Relaxed crystal structures

BaSc2O4 (Cmcm), relaxed in r2SCAN:
{"group": "Cmcm", "cell": {"a": 3.25, "b": 10.641, "c": 10.921}, "sites": [["Ba", "4c", 0, 0.3896, 0.25], ["Sc", "8f", 0, 0.1371, 0.0691], ["O", "4b", 0, 0.5, 0], ["O", "4c", 0, 0.0811, 0.25], ["O", "8f", 0, 0.2407, 0.5976]]}

CaY2O4 (Cmc21), relaxed in r2SCAN:
{"group": "Cmc2_1", "cell": {"a": 3.255, "b": 11.083, "c": 10.741}, "sites": [["Y", "4a", 0, 0.3819, 0.235], ["Ca", "4a", 0, 0.1234, 0.0746], ["Y", "4a", 0, 0.137, 0.4312], ["O", "4a", 0, 0.4762, 0.0231], ["O", "4a", 0, 0.0187, 0.2615], ["O", "4a", 0, 0.2271, 0.6205], ["O", "4a", 0, 0.2251, 0.8778]]}

CaLaYO4 (Cmc21), relaxed in r2SCAN:
{"group": "Cmc2_1", "cell": {"a": 3.371, "b": 11.167, "c": 11.035}, "sites": [["La", "4a", 0, 0.3841, 0.235], ["Ca", "4a", 0, 0.1332, 0.0563], ["Y", "4a", 0, 0.1287, 0.4186], ["O", "4a", 0, 0.4964, -0.0189], ["O", "4a", 0, 0.0322, 0.2392], ["O", "4a", 0, 0.2181, 0.6019], ["O", "4a", 0, 0.2353, 0.8698]]}
